Relaxed structures: Fm-3m Au(100) on Pm-3m CsAu(110)

6 cells of Au(100) on 2 of CsAu(110), with [011] along [1-10]; the film is strained by +2.4% and −3.5% in the plane and +0.7% along its normal. The learned potential PET-MAD placed the film on the substrate, for up to three pairs of terminations. DFT then relaxed up to 6 Å on each side of the interface, with the rest of the substrate held and the rest of the film rigid, and the same atoms of each slab alone.

The interface (Au52Cs16), relaxed in r2SCAN+rVV10:
68
Lattice="0 5.9535 0 -8.4195 0 0 0 0 48" pbc="T T F"
Cs -8.417 2.978 6.976
Cs -4.208 2.978 6.976
Au -6.318 0.001 7.158
Au -2.108 0.001 7.158
Au -6.319 2.978 9.935
Au -2.109 2.978 9.935
Cs -4.211 0.001 10.03
Cs -0.001 0.001 10.03
Au -6.315 0 12.952
Au -2.105 0 12.952
Cs -4.21 2.977 12.952
Cs 0 2.977 12.952
Cs -4.21 0 15.929
Cs 0 0 15.929
Au -6.315 2.977 15.929
Au -2.105 2.977 15.929
Au -6.315 0 18.906
Au -2.105 0 18.906
Cs -4.21 2.977 18.906
Cs 0 2.977 18.906
Cs -4.21 0 21.882
Cs 0 0 21.882
Au -6.315 2.977 21.882
Au -2.105 2.977 21.882
Au -6.37 0.002 24.721
Au -2.046 0.002 24.722
Cs -4.208 2.976 24.928
Cs -8.416 2.98 24.954
Cs -4.211 5.95 27.519
Cs -0.001 0.004 27.741
Au -5.64 2.974 28.699
Au -2.796 2.974 28.701
Au -7.035 1.49 30.631
Au -1.401 1.489 30.63
Au -7.035 4.458 30.63
Au -1.401 4.46 30.629
Au -4.219 1.444 30.718
Au -4.219 4.504 30.718
Au -0.009 2.974 32.697
Au -5.637 5.951 32.717
Au -2.801 5.951 32.717
Au -0.009 5.95 32.654
Au -5.618 2.974 32.757
Au -2.82 2.974 32.756
Au -7.034 1.479 34.772
Au -4.219 1.469 34.8
Au -1.405 1.48 34.772
Au -7.034 4.469 34.772
Au -4.219 4.479 34.8
Au -1.405 4.469 34.772
Au -5.623 2.973 36.841
Au -2.817 2.973 36.841
Au -0.01 2.973 36.841
Au -5.623 5.95 36.841
Au -2.817 5.95 36.841
Au -0.01 5.95 36.841
Au -7.03 1.478 38.925
Au -4.223 1.478 38.925
Au -1.417 1.478 38.925
Au -7.03 4.455 38.925
Au -4.223 4.455 38.925
Au -1.417 4.455 38.925
Au -5.625 2.969 40.985
Au -2.818 2.969 40.985
Au -0.011 2.969 40.985
Au -5.625 5.946 40.985
Au -2.818 5.946 40.985
Au -0.011 5.946 40.985

The strained slab of Fm-3m Au(100) alone (Au36), relaxed in r2SCAN+rVV10:
36
Lattice="0 5.9535 0 -8.4195 0 0 0 0 24" pbc="T T F"
Au -7.022 1.485 6.895
Au -4.215 1.483 6.895
Au -1.409 1.488 6.895
Au -7.022 4.463 6.895
Au -4.215 4.461 6.895
Au -1.409 4.465 6.895
Au -5.621 2.973 8.921
Au -2.814 2.974 8.921
Au -0.008 2.975 8.921
Au -5.62 5.95 8.922
Au -2.814 5.951 8.922
Au -0.008 5.952 8.922
Au -7.026 1.487 10.979
Au -4.22 1.487 10.979
Au -1.413 1.487 10.979
Au -7.026 4.463 10.979
Au -4.22 4.463 10.979
Au -1.413 4.464 10.979
Au -5.624 2.975 13.037
Au -2.818 2.975 13.037
Au -0.011 2.975 13.037
Au -5.624 5.952 13.037
Au -2.818 5.952 13.037
Au -0.011 5.952 13.037
Au -7.031 1.48 15.12
Au -4.224 1.48 15.12
Au -1.418 1.48 15.12
Au -7.031 4.457 15.12
Au -4.224 4.457 15.12
Au -1.418 4.457 15.12
Au -5.626 2.971 17.181
Au -2.819 2.971 17.181
Au -0.013 2.971 17.181
Au -5.626 5.947 17.181
Au -2.819 5.947 17.181
Au -0.013 5.947 17.181
